Relaxed structures from a DFT study of a vacancy of Ga next to interstitial H in InGaZnO4 (P2/m)

They can include metastable forms and reference structures, such as a clean host or a free molecule. Learned potentials proposed many of the starting structures, and made any amorphous part.

A periodic cell (Ga23HIn24O96Zn24, charge -1, net moment 1 μB), relaxed in HSE06:
168
Lattice="-6.6269 -7.6318 8.5523 -6.6422 7.5823 -8.6074 -3.3892 -9.5682 -8.6349" pbc="T T T"
Zn -10.011 -1.978 -17.114
O -9.942 -2.18 -15.09
Ga -8.359 -2.953 -14.732
H -9.156 0.386 -14.643
O -13.322 -5.783 -12.843
O -6.711 -5.767 -12.802
O -8.336 -2.934 -12.784
O -9.995 -5.761 -12.694
O -11.663 -2.92 -12.68
O -10.011 -0.031 -12.678
O -8.322 2.81 -12.669
In -11.669 -4.823 -11.691
In -8.358 -4.815 -11.67
In -6.691 -1.963 -11.661
In -10.004 -1.929 -11.74
In -8.372 0.88 -11.664
O -11.691 -6.745 -10.704
O -6.703 -3.881 -10.654
O -8.363 -6.723 -10.56
O -10.008 -3.855 -10.564
O -8.339 -1.047 -10.644
Zn -11.688 -6.745 -8.721
Zn -5.032 -6.739 -8.694
Zn -6.698 -3.855 -8.677
Zn -8.345 -1.006 -8.681
Ga -6.729 -9.594 -8.624
Ga -8.376 -6.732 -8.621
Ga -10.026 -3.873 -8.632
Ga -5.028 -0.997 -8.597
Ga -6.683 1.858 -8.602
O -13.398 -7.736 -8.423
O -6.759 -7.702 -8.397
O -8.414 -4.848 -8.409
O -10.061 -1.998 -8.386
O -6.716 3.733 -8.405
O -9.975 -7.659 -8.327
O -11.619 -4.806 -8.318
O -4.997 -4.803 -8.258
O -6.625 -1.915 -8.287
O -8.281 0.934 -8.28
O -13.377 -9.667 -6.495
O -6.745 -9.616 -6.456
O -15.028 -6.785 -6.499
O -8.415 -6.746 -6.459
O -9.957 -9.553 -6.356
O -11.617 -6.711 -6.365
O -5.123 -6.536 -6.387
O -13.259 -3.856 -6.355
O -10.05 -3.896 -6.447
O -3.413 -3.828 -6.43
O -11.699 -1.034 -6.448
O -5.049 -0.999 -6.428
O -6.696 1.856 -6.44
O -8.351 4.689 -6.449
O -6.647 -3.768 -6.335
O -8.274 -0.949 -6.331
O -9.927 1.889 -6.325
O -4.893 4.731 -6.33
Ga -8.345 -10.528 -6.159
Ga -10.005 -7.675 -6.158
Ga -11.646 -4.827 -6.163
Zn -11.669 -10.557 -6.098
Zn -4.996 -10.496 -6.063
Zn -13.323 -7.744 -6.099
Zn -6.725 -7.696 -6.064
Zn -8.342 -4.809 -6.071
Ga -5.028 -4.676 -6.087
Zn -9.993 -1.954 -6.064
Ga -6.662 -1.897 -6.13
Ga -8.299 0.936 -6.147
Zn -4.992 0.943 -6.052
Zn -6.635 3.803 -6.05
Zn -3.338 -1.895 -6.019
O -8.354 -10.526 -4.211
O -9.998 -7.679 -4.217
O -11.648 -4.836 -4.225
O -5.013 -4.775 -4.181
O -13.295 -1.977 -4.207
O -6.655 -1.931 -4.189
O -8.29 0.927 -4.208
O -9.991 -13.412 -4.069
O -11.635 -10.53 -4.105
O -13.294 -7.682 -4.117
O -6.647 -7.64 -4.094
O -8.295 -4.793 -4.086
O -9.957 -1.934 -4.078
O -4.971 0.95 -4.068
O -3.31 -1.904 -4.039
O -11.618 0.914 -4.041
In -11.668 -12.448 -3.123
In -8.341 -12.43 -3.117
In -9.998 -9.582 -3.091
In -6.675 -9.563 -3.078
In -11.657 -6.73 -3.11
In -8.323 -6.713 -3.091
In -13.303 -3.881 -3.106
In -9.979 -3.863 -3.102
In -6.661 -3.844 -3.054
In -8.304 -0.984 -3.086
In -4.991 -0.967 -3.06
In -9.939 1.874 -3.108
In -6.635 1.89 -3.066
In -3.324 1.893 -3.069
In -4.982 -6.712 -3.047
In -3.338 -3.823 -3.038
In -11.625 -1.007 -3.029
In -1.664 -0.964 -2.995
O -11.748 -14.338 -2.122
O -6.714 -11.483 -2.081
O -8.354 -8.629 -2.092
O -10.003 -5.785 -2.105
O -11.646 -2.962 -2.105
O -5.025 -2.88 -2.06
O -6.664 -0.03 -2.073
O -8.261 -14.29 -2.01
O -10.004 -11.491 -1.964
O -11.644 -8.628 -1.983
O -13.308 -5.791 -1.99
O -6.655 -5.757 -1.962
O -3.373 -5.697 -2.018
O -8.311 -2.894 -1.965
O -9.909 -0.014 -1.98
O -5.048 -8.627 -1.924
O -1.678 -2.891 -1.926
O -3.353 0.006 -1.933
O -9.965 -15.245 -0.111
Ga -8.382 -14.363 -0.061
Zn -6.693 -11.478 -0.1
Zn -8.327 -8.618 -0.1
Zn -9.962 -5.773 -0.12
Zn -3.356 -5.731 -0.052
Zn -11.609 -2.924 -0.11
Zn -4.997 -2.88 -0.074
Zn -6.636 -0.025 -0.089
Ga -10.01 -11.499 -0.028
Ga -5.039 -8.617 0
Ga -6.671 -5.764 -0.01
Ga -8.309 -2.908 -0.019
Ga -1.69 -2.869 0.028
Ga -9.945 -0.054 -0.034
O -8.405 -12.476 0.203
O -10.05 -9.61 0.158
O -11.691 -6.746 0.16
O -5.066 -6.736 0.196
O -6.704 -3.883 0.172
O -11.491 -1.009 0.157
O -8.331 -1.029 0.186
O -1.767 -1.005 0.151
O -6.636 -9.547 0.313
O -8.266 -6.687 0.274
O -9.892 -3.848 0.28
O -3.299 -3.793 0.331
O -4.943 -0.943 0.319
O -6.692 -5.769 2.144
O -8.319 -2.926 2.154
O -8.25 -8.562 2.256
O -9.882 -5.73 2.262
O -4.932 -2.84 2.287
Ga -9.92 -3.848 2.443
Zn -8.351 -12.414 2.517
Ga -6.646 -9.552 2.469
Ga -8.274 -6.69 2.499
Ga -3.304 -3.801 2.463
Zn -5 -6.688 2.589
Zn -6.629 -3.849 2.585
O -8.279 -6.694 4.428
In -6.613 -5.741 5.696
O -6.654 -7.7 6.562
